Relaxed structures from a DFT study of Al on Ga's site at the threading mixed (a+c) dislocation in GaN (P63mc)

They can include metastable forms and reference structures, such as a clean host or a free molecule. Learned potentials proposed many of the starting structures, and made any amorphous part.

Carriers that the clean core traps (336 Ga and 336 N atoms, charge +1, net moment 1 μB), relaxed in r2SCAN:
672
Lattice="19.2073 -19.3712 2.4399 18.9034 19.3712 -3.2153 0 0 10.3674" pbc="T T T"
N 16.953 11.995 -1.865
N 21.709 9.214 -1.776
N 20.169 11.984 -1.758
N 23.337 11.995 -1.795
N 15.479 14.844 -1.807
N 18.729 14.768 -1.658
N 21.922 14.762 -1.637
Ga 28.04 7.449 -1.512
Ga 13.677 10.166 -1.548
Ga 26.448 10.162 -1.375
N 20.63 17.535 -1.432
N 17.454 17.571 -1.442
Ga 16.893 10.119 -1.273
Ga 15.339 12.948 -1.314
Ga 24.91 7.425 -1.203
Ga 23.297 10.159 -1.181
Ga 24.936 12.915 -1.187
Ga 26.616 4.718 -1.128
Ga 18.546 7.351 -1.139
Ga 21.755 7.388 -1.085
Ga 20.114 10.133 -1.148
Ga 18.574 12.898 -1.127
Ga 21.773 12.906 -1.09
Ga 17.158 15.698 -0.998
Ga 20.334 4.613 -0.91
Ga 23.508 4.648 -0.937
Ga 20.36 15.671 -0.938
Ga 28.592 2.092 -0.792
Ga 25.458 1.913 -0.691
Ga 19.085 18.451 -0.714
Ga 35.34 0.975 -0.631
Ga 32.209 1.264 -0.616
Ga 19.142 1.823 -0.62
Ga 22.301 1.866 -0.628
Ga 30.319 -0.507 -0.488
N 32.566 4.782 -0.382
Ga 21.06 -0.927 -0.291
Ga 24.219 -0.889 -0.316
Ga 27.36 -0.808 -0.332
N 7.08 4.641 -0.28
Ga 12.853 0.538 -0.126
Ga 34.171 3.786 -0.12
N 10.354 4.575 -0.11
N 8.862 7.397 -0.061
Ga 26.212 -3.633 0.029
Ga 9.881 0.841 0.031
Ga 3.567 0.919 0.05
Ga 6.73 0.912 0.039
N 31.306 -4.389 0.13
N 10.523 10.21 0.103
Ga 29.487 -3.551 0.246
N 12.118 7.325 0.224
Ga 16.796 -3.799 0.315
Ga 5.443 3.696 0.263
Ga 8.652 3.665 0.332
N 29.552 4.797 0.262
Ga 28.022 -6.378 0.363
N 13.717 4.407 0.41
N 27.978 7.47 0.429
N 13.721 10.181 0.425
Ga 7.21 6.47 0.455
Ga 11.925 3.577 0.56
Ga 10.427 6.415 0.643
N 15.327 7.283 0.595
N 26.405 10.184 0.569
Ga 31.273 -6.291 0.732
N 12.205 -4.768 0.724
Ga 31.191 4.08 0.705
N 24.89 7.418 0.743
N 16.916 10.123 0.692
N 15.374 12.969 0.654
Ga 15.399 -6.588 0.83
N 26.593 4.69 0.815
N 18.564 7.33 0.824
N 20.114 10.135 0.809
N 23.277 10.167 0.769
N 18.572 12.917 0.832
N 24.894 12.946 0.761
N 10.643 -7.436 0.881
N 17.128 4.503 0.931
Ga 29.605 6.607 0.878
N 21.758 7.374 0.869
Ga 12.081 9.207 0.87
N 21.749 12.928 0.863
N 33.482 -1.653 1.001
N 20.363 4.58 1.05
N 23.523 4.621 1.015
Ga 13.672 6.291 1.022
N 17.134 15.726 0.962
N 20.324 15.704 1.018
Ga 28.016 9.275 1.056
Ga 13.696 12.055 1.077
N 7.549 -7.387 1.232
Ga 13.85 -4.056 1.179
N 28.648 2.012 1.161
Ga 15.276 9.175 1.192
N 19.043 18.493 1.24
Ga 12.276 -6.585 1.33
N 9.226 -4.666 1.266
Ga 33.133 -3.533 1.253
N 35.358 1.029 1.328
N 32.237 1.342 1.322
N 19.17 1.778 1.339
N 22.335 1.832 1.33
N 25.498 1.874 1.268
Ga 26.498 6.536 1.311
Ga 24.876 9.251 1.338
N 30.294 -0.526 1.437
N 16.012 1.633 1.355
Ga 28.192 3.842 1.404
Ga 16.951 6.4 1.407
Ga 18.509 9.199 1.405
Ga 16.934 11.981 1.352
Ga 23.338 11.992 1.438
Ga 15.455 14.797 1.405
Ga 10.691 -9.24 1.495
N 6.159 -4.608 1.493
Ga 20.188 6.45 1.55
Ga 23.368 6.48 1.519
Ga 21.714 9.225 1.454
Ga 20.156 11.976 1.468
N 11.201 -1.988 1.566
N 24.247 -0.925 1.638
N 27.377 -0.851 1.62
Ga 15.608 3.507 1.592
Ga 18.704 14.744 1.564
Ga 21.902 14.746 1.592
N 8.057 -1.851 1.683
N 14.763 -1.371 1.705
N 17.905 -1.06 1.724
N 21.085 -0.967 1.666
Ga 35.145 -0.855 1.743
Ga 18.811 3.651 1.748
Ga 25.134 3.734 1.683
Ga 9.161 -6.506 1.777
Ga 10.83 -3.826 1.848
N 4.896 -1.833 1.758
N 12.834 0.567 1.803
Ga 21.996 3.698 1.771
N 34.141 3.867 1.813
Ga 17.432 17.534 1.782
Ga 20.602 17.512 1.795
N 23.035 -3.712 1.948
Ga 32.114 -0.579 1.883
N 19.875 -3.752 2.022
N 26.243 -3.671 1.99
N 3.594 0.942 2.005
N 6.757 0.939 1.993
N 9.897 0.88 1.983
Ga 23.97 0.95 2.049
Ga 27.155 1.038 1.989
Ga 30.365 1.491 2.028
N 23.07 -14.724 2.123
Ga 7.763 -3.71 2.132
Ga 17.673 0.828 2.107
Ga 20.808 0.909 2.082
Ga 33.854 2.013 2.125
N 19.9 -14.72 2.189
N 21.624 -6.488 2.19
N 24.819 -6.458 2.174
N 29.508 -3.55 2.195
N 5.47 3.72 2.22
N 21.63 -11.98 2.269
N 24.829 -11.968 2.253
N 23.27 -9.224 2.262
N 26.488 -9.195 2.323
N 28.059 -6.394 2.328
N 16.771 -3.885 2.253
Ga 4.628 -3.692 2.252
Ga 14.656 0.575 2.251
N 8.685 3.698 2.295
N 16.782 -14.655 2.382
N 18.474 -11.968 2.43
N 20.093 -9.247 2.358
N 18.474 -6.54 2.371
Ga 19.559 -1.886 2.441
Ga 22.719 -1.841 2.387
Ga 25.881 -1.79 2.383
Ga 29.05 -1.656 2.357
Ga 12.879 -1.4 2.405
Ga 9.702 -1.004 2.385
Ga 6.518 -0.931 2.45
N 7.233 6.488 2.415
Ga 19.609 -18.452 2.523
Ga 16.395 -2.037 2.533
Ga 3.346 -0.924 2.487
N 11.959 3.594 2.519
N 31.062 3.756 2.52
N 16.936 -9.257 2.616
N 10.464 6.43 2.609
Ga 21.476 -15.684 2.723
N 15.333 -11.936 2.748
N 31.341 -6.29 2.71
Ga 21.494 -4.624 2.691
Ga 24.669 -4.584 2.67
Ga 11.562 1.697 2.714
Ga 2.046 1.847 2.731
Ga 8.383 1.818 2.725
Ga 5.211 1.851 2.71
Ga 18.338 -15.675 2.835
Ga 23.239 -7.371 2.845
N 15.339 -6.562 2.768
Ga 27.927 -4.494 2.8
N 29.543 6.538 2.817
N 12.116 9.199 2.843
Ga 20.063 -12.919 2.94
Ga 23.223 -12.907 2.852
Ga 21.698 -10.153 2.938
Ga 24.875 -10.125 2.913
Ga 26.443 -7.325 2.903
Ga 18.391 -4.686 2.857
Ga 7.098 4.615 2.942
Ga 32.672 4.682 2.866
Ga 28.084 -10.112 3.039
N 13.785 -9.241 3.007
Ga 20.09 -7.411 2.95
N 13.726 -3.787 2.999
N 13.734 6.297 3
N 27.968 9.243 2.998
Ga 18.553 -10.163 3.116
Ga 29.678 -7.271 3.144
Ga 10.357 4.532 3.102
N 13.716 12.069 3.051
Ga 16.939 -12.884 3.175
N 12.201 -11.896 3.196
Ga 16.97 -7.442 3.232
N 33.118 -3.531 3.207
Ga 8.85 7.381 3.156
N 15.305 9.173 3.164
N 12.213 -6.528 3.271
Ga 15.321 -4.725 3.325
N 28.097 3.743 3.346
N 26.446 6.487 3.255
N 24.85 9.232 3.285
Ga 10.488 10.195 3.314
N 16.953 11.995 3.319
Ga 15.413 -10.144 3.444
N 10.635 -9.207 3.436
Ga 31.371 -4.43 3.369
N 16.977 6.379 3.373
Ga 12.079 7.3 3.433
N 18.523 9.195 3.367
N 21.709 9.214 3.407
N 20.169 11.984 3.426
N 23.337 11.995 3.389
N 15.479 14.844 3.377
N 15.539 3.518 3.53
Ga 29.7 4.747 3.506
N 20.178 6.425 3.507
N 23.336 6.447 3.47
N 18.729 14.768 3.526
N 21.922 14.762 3.546
Ga 13.83 -12.802 3.591
N 25.069 3.678 3.63
Ga 13.761 4.421 3.647
Ga 13.677 10.166 3.636
Ga 13.84 -7.448 3.666
N 9.104 -6.463 3.72
N 35.108 -0.815 3.695
N 18.767 3.619 3.706
N 21.946 3.654 3.725
Ga 28.04 7.449 3.672
N 17.454 17.571 3.741
N 10.738 -3.741 3.786
N 32.083 -0.566 3.819
Ga 15.295 7.292 3.805
Ga 26.448 10.162 3.809
N 20.63 17.535 3.752
Ga 12.264 -10.108 3.865
Ga 16.893 10.119 3.91
Ga 15.339 12.948 3.87
Ga 12.353 -4.732 3.969
N 20.754 0.859 4.035
N 23.908 0.896 4.006
N 27.09 0.975 3.951
N 30.292 1.36 3.966
Ga 18.546 7.351 4.045
Ga 24.91 7.425 3.981
Ga 20.114 10.133 4.035
Ga 23.297 10.159 4.003
Ga 24.936 12.915 3.996
Ga 10.707 -7.418 4.124
N 7.7 -3.66 4.079
N 17.622 0.787 4.056
N 33.843 2.094 4.074
Ga 17.085 4.556 4.144
Ga 26.616 4.718 4.056
Ga 21.755 7.388 4.099
Ga 18.574 12.898 4.056
Ga 21.773 12.906 4.093
N 4.579 -3.653 4.203
Ga 33.467 -1.726 4.222
N 14.618 0.547 4.184
Ga 23.508 4.648 4.247
Ga 17.158 15.698 4.186
Ga 20.36 15.671 4.245
N 22.668 -1.892 4.342
N 25.835 -1.846 4.339
N 28.977 -1.755 4.316
N 12.827 -1.33 4.342
N 9.648 -0.954 4.345
Ga 20.334 4.613 4.274
N 19.507 -1.94 4.396
N 3.297 -0.883 4.441
N 6.463 -0.885 4.406
Ga 28.592 2.091 4.392
N 19.631 -18.421 4.479
Ga 7.573 -7.387 4.473
Ga 9.252 -4.693 4.508
N 16.392 -2.115 4.483
Ga 25.458 1.913 4.493
Ga 19.085 18.451 4.47
N 21.445 -4.663 4.643
N 24.644 -4.617 4.63
Ga 35.34 0.975 4.553
Ga 32.209 1.264 4.568
Ga 15.989 1.712 4.577
Ga 19.142 1.823 4.564
Ga 22.301 1.866 4.556
N 21.494 -15.66 4.676
Ga 6.15 -4.624 4.729
Ga 30.319 -0.507 4.696
N 11.501 1.781 4.673
N 1.997 1.888 4.685
N 5.169 1.89 4.665
N 8.345 1.864 4.682
N 18.342 -15.642 4.785
N 23.233 -12.89 4.807
N 23.22 -7.386 4.8
N 18.314 -4.741 4.802
N 27.92 -4.543 4.771
Ga 11.15 -2.072 4.797
N 32.566 4.782 4.802
N 20.055 -12.901 4.889
N 21.683 -10.15 4.889
N 24.882 -10.121 4.87
N 20.046 -7.43 4.897
N 26.449 -7.34 4.867
Ga 8.024 -1.884 4.909
Ga 14.74 -1.284 4.943
Ga 17.887 -0.997 4.946
Ga 21.06 -0.927 4.892
Ga 24.219 -0.889 4.867
Ga 27.36 -0.808 4.852
N 7.08 4.641 4.904
N 28.109 -10.112 5.005
Ga 4.865 -1.855 4.986
N 16.909 -12.861 5.116
N 18.517 -10.161 5.061
N 29.715 -7.287 5.118
Ga 12.853 0.538 5.057
Ga 34.171 3.786 5.063
N 10.354 4.575 5.074
N 8.862 7.397 5.123
Ga 18.096 -17.506 5.241
N 16.9 -7.47 5.175
Ga 23.011 -3.679 5.175
Ga 26.212 -3.633 5.212
Ga 9.881 0.841 5.215
Ga 3.567 0.919 5.233
Ga 6.73 0.912 5.223
N 15.203 -4.81 5.263
N 31.306 -4.389 5.314
Ga 19.864 -3.712 5.254
N 10.523 10.21 5.286
Ga 19.954 -14.755 5.424
Ga 23.105 -14.751 5.352
N 15.356 -10.16 5.385
Ga 21.624 -6.463 5.422
Ga 24.801 -6.432 5.401
Ga 29.487 -3.552 5.43
Ga 5.443 3.696 5.446
N 29.552 4.797 5.446
N 12.118 7.325 5.408
N 13.761 -12.846 5.531
Ga 21.661 -11.991 5.502
Ga 24.838 -11.977 5.478
Ga 23.276 -9.215 5.491
Ga 26.474 -9.191 5.544
Ga 28.022 -6.378 5.547
Ga 16.796 -3.799 5.499
Ga 8.652 3.665 5.516
Ga 16.859 -14.707 5.622
Ga 20.12 -9.239 5.595
N 13.765 -7.478 5.607
Ga 18.497 -6.512 5.612
N 13.717 4.407 5.593
Ga 7.21 6.47 5.639
N 27.978 7.47 5.612
N 13.721 10.181 5.609
Ga 18.527 -11.987 5.669
Ga 11.925 3.577 5.744
N 12.202 -10.137 5.805
Ga 10.427 6.415 5.826
N 15.327 7.283 5.778
N 26.405 10.184 5.753
N 15.374 12.969 5.838
Ga 16.985 -9.268 5.858
Ga 31.273 -6.291 5.916
N 12.205 -4.768 5.908
Ga 31.191 4.08 5.889
N 24.89 7.418 5.926
N 16.916 10.123 5.876
N 24.894 12.946 5.945
Ga 15.4 -11.973 5.99
Ga 15.399 -6.588 6.013
N 26.593 4.69 5.998
N 18.564 7.33 6.008
N 20.114 10.135 5.992
N 23.277 10.167 5.953
N 18.572 12.917 6.016
N 21.749 12.928 6.047
N 10.643 -7.436 6.064
N 17.128 4.503 6.115
Ga 29.605 6.607 6.062
N 21.758 7.374 6.053
Ga 12.081 9.207 6.054
N 17.134 15.726 6.146
N 33.481 -1.653 6.185
N 20.363 4.58 6.234
N 23.523 4.621 6.198
Ga 13.672 6.291 6.206
Ga 28.016 9.275 6.24
N 20.324 15.704 6.202
Ga 13.843 -9.271 6.251
N 28.648 2.012 6.345
Ga 13.696 12.055 6.261
Ga 12.272 -11.933 6.439
N 7.549 -7.387 6.416
N 9.226 -4.666 6.449
Ga 13.85 -4.056 6.363
Ga 33.133 -3.533 6.436
Ga 15.276 9.175 6.376
N 19.043 18.493 6.424
Ga 12.276 -6.585 6.514
N 35.358 1.029 6.512
N 32.237 1.341 6.506
N 16.012 1.633 6.539
N 19.17 1.778 6.523
N 22.335 1.832 6.513
N 25.498 1.874 6.452
Ga 26.498 6.536 6.495
Ga 24.876 9.251 6.522
Ga 16.934 11.981 6.536
N 30.294 -0.526 6.62
Ga 28.192 3.842 6.588
Ga 16.951 6.4 6.591
Ga 18.509 9.199 6.589
Ga 21.714 9.225 6.638
Ga 23.338 11.992 6.622
Ga 15.455 14.797 6.589
Ga 10.691 -9.24 6.679
N 6.159 -4.608 6.677
N 11.201 -1.988 6.749
Ga 20.188 6.45 6.734
Ga 23.368 6.48 6.703
Ga 20.156 11.976 6.652
Ga 18.704 14.744 6.747
N 21.085 -0.967 6.849
N 24.247 -0.925 6.822
N 27.377 -0.851 6.803
Ga 15.608 3.507 6.776
Ga 21.902 14.746 6.776
N 8.057 -1.851 6.866
N 4.896 -1.833 6.942
N 14.763 -1.371 6.888
N 17.905 -1.06 6.908
Ga 35.145 -0.855 6.926
Ga 18.811 3.651 6.931
Ga 25.134 3.734 6.866
Ga 9.161 -6.506 6.96
Ga 10.83 -3.826 7.031
N 12.834 0.567 6.987
Ga 21.996 3.698 6.955
N 34.141 3.867 6.997
Ga 17.432 17.534 6.966
Ga 20.602 17.512 6.979
N 23.035 -3.712 7.132
Ga 32.114 -0.58 7.067
N 18.046 -17.457 7.195
N 19.875 -3.752 7.205
N 26.243 -3.671 7.174
N 3.594 0.942 7.188
N 6.757 0.939 7.177
N 9.897 0.88 7.167
Ga 23.97 0.95 7.233
Ga 27.155 1.038 7.173
Ga 30.365 1.491 7.212
N 23.07 -14.724 7.306
Ga 7.763 -3.71 7.316
Ga 17.673 0.828 7.29
Ga 20.808 0.909 7.265
Ga 33.854 2.013 7.309
N 19.9 -14.72 7.373
N 24.829 -11.968 7.436
N 23.27 -9.224 7.445
N 21.624 -6.488 7.374
N 24.819 -6.458 7.358
N 16.771 -3.885 7.437
Ga 4.628 -3.692 7.435
N 29.508 -3.551 7.379
Ga 14.656 0.575 7.434
N 5.47 3.72 7.404
N 21.63 -11.98 7.453
N 20.093 -9.247 7.542
N 26.488 -9.195 7.506
N 28.059 -6.394 7.512
Ga 29.05 -1.657 7.541
N 8.685 3.698 7.479
N 16.782 -14.655 7.565
N 18.474 -11.968 7.613
N 18.474 -6.54 7.555
Ga 19.559 -1.886 7.625
Ga 22.719 -1.841 7.571
Ga 25.881 -1.79 7.567
Ga 12.879 -1.4 7.589
Ga 9.702 -1.004 7.568
Ga 6.518 -0.931 7.633
N 7.233 6.489 7.599
Ga 19.609 -18.452 7.707
Ga 16.395 -2.037 7.716
Ga 3.346 -0.924 7.671
N 11.959 3.594 7.703
N 31.062 3.756 7.704
N 16.936 -9.257 7.8
N 10.464 6.43 7.793
Ga 21.476 -15.684 7.906
N 15.333 -11.936 7.932
N 31.341 -6.29 7.894
Ga 21.494 -4.624 7.875
Ga 24.669 -4.584 7.854
Ga 11.562 1.697 7.897
Ga 2.046 1.847 7.915
Ga 8.383 1.818 7.909
Ga 5.211 1.851 7.894
Ga 18.338 -15.675 8.019
Ga 23.223 -12.907 8.036
Ga 23.239 -7.371 8.029
N 15.339 -6.562 7.952
Ga 18.391 -4.686 8.041
Ga 27.927 -4.494 7.984
Ga 32.672 4.683 8.049
N 29.543 6.538 8.001
N 12.116 9.199 8.027
Ga 20.063 -12.918 8.123
Ga 21.698 -10.153 8.121
Ga 24.875 -10.125 8.096
Ga 20.09 -7.411 8.134
Ga 26.443 -7.325 8.087
Ga 7.098 4.615 8.126
Ga 28.084 -10.112 8.223
N 13.785 -9.241 8.191
N 13.726 -3.787 8.183
N 13.734 6.297 8.184
N 27.968 9.243 8.181
N 13.716 12.069 8.234
Ga 18.553 -10.163 8.3
Ga 29.678 -7.271 8.328
Ga 10.357 4.532 8.286
Ga 8.85 7.381 8.339
N 15.306 9.173 8.348
Ga 16.939 -12.884 8.359
N 12.201 -11.896 8.38
Ga 16.97 -7.442 8.416
N 33.118 -3.531 8.391
N 26.446 6.487 8.439
N 12.213 -6.528 8.454
Ga 15.321 -4.725 8.509
N 28.097 3.743 8.529
N 24.85 9.232 8.469
Ga 10.488 10.195 8.498
Ga 15.413 -10.144 8.627
N 10.635 -9.207 8.62
Ga 31.371 -4.43 8.553
N 16.977 6.379 8.557
Ga 12.079 7.3 8.617
N 18.523 9.195 8.55
N 15.539 3.518 8.713
Ga 29.7 4.747 8.69
N 20.178 6.425 8.691
N 23.336 6.447 8.653
Ga 13.83 -12.802 8.774
Ga 13.84 -7.448 8.85
N 25.069 3.678 8.814
Ga 13.761 4.421 8.831
N 9.104 -6.463 8.904
N 35.108 -0.815 8.878
N 18.767 3.619 8.889
N 21.946 3.654 8.909
Ga 12.264 -10.108 9.049
N 10.738 -3.741 8.97
N 32.083 -0.566 9.003
Ga 15.295 7.292 8.989
N 27.09 0.975 9.135
Ga 12.353 -4.732 9.152
N 17.622 0.787 9.24
N 20.754 0.859 9.219
N 23.908 0.896 9.189
N 30.292 1.36 9.15
Ga 10.707 -7.418 9.308
N 7.7 -3.66 9.262
N 33.843 2.094 9.257
Ga 17.085 4.556 9.328
N 4.579 -3.653 9.387
Ga 33.467 -1.726 9.405
N 14.618 0.547 9.367
N 22.668 -1.892 9.526
N 25.835 -1.846 9.523
N 28.977 -1.755 9.5
N 12.827 -1.33 9.525
N 9.648 -0.954 9.529
N 19.507 -1.94 9.58
N 3.297 -0.883 9.625
N 6.463 -0.885 9.589
N 19.631 -18.421 9.663
Ga 7.573 -7.387 9.657
Ga 9.252 -4.693 9.692
N 16.392 -2.115 9.667
N 21.445 -4.663 9.827
N 24.644 -4.617 9.814
Ga 15.989 1.712 9.761
N 5.169 1.89 9.849
N 21.494 -15.66 9.86
Ga 6.15 -4.624 9.912
N 11.501 1.781 9.857
N 1.997 1.888 9.869
N 8.345 1.864 9.866
N 18.342 -15.642 9.968
N 23.233 -12.89 9.99
N 23.22 -7.386 9.984
N 18.314 -4.741 9.986
N 27.921 -4.543 9.955
Ga 11.15 -2.072 9.98
N 20.055 -12.901 10.073
N 21.683 -10.15 10.072
N 24.882 -10.121 10.054
N 20.046 -7.43 10.081
N 26.449 -7.34 10.051
Ga 8.024 -1.884 10.093
Ga 14.74 -1.284 10.126
Ga 17.887 -0.997 10.13
N 18.517 -10.161 10.245
N 28.109 -10.112 10.189
Ga 4.865 -1.855 10.17
N 16.909 -12.861 10.3
N 29.715 -7.287 10.302
Ga 18.096 -17.506 10.425
N 16.9 -7.47 10.359
N 15.203 -4.81 10.447
Ga 19.864 -3.712 10.438
Ga 23.011 -3.679 10.359
Ga 23.105 -14.751 10.535
Ga 19.954 -14.755 10.608
N 15.356 -10.16 10.569
Ga 21.624 -6.463 10.606
Ga 24.801 -6.432 10.584
N 13.761 -12.846 10.714
Ga 21.661 -11.991 10.686
Ga 24.838 -11.977 10.662
Ga 23.276 -9.215 10.675
Ga 26.474 -9.191 10.728
Ga 16.859 -14.707 10.806
Ga 20.12 -9.239 10.779
N 13.765 -7.478 10.79
Ga 18.497 -6.512 10.796
Ga 18.527 -11.987 10.852
N 12.202 -10.137 10.988
Ga 16.985 -9.268 11.041
Ga 15.4 -11.973 11.173
Ga 13.843 -9.271 11.434
Ga 12.272 -11.933 11.622
N 18.046 -17.457 12.378
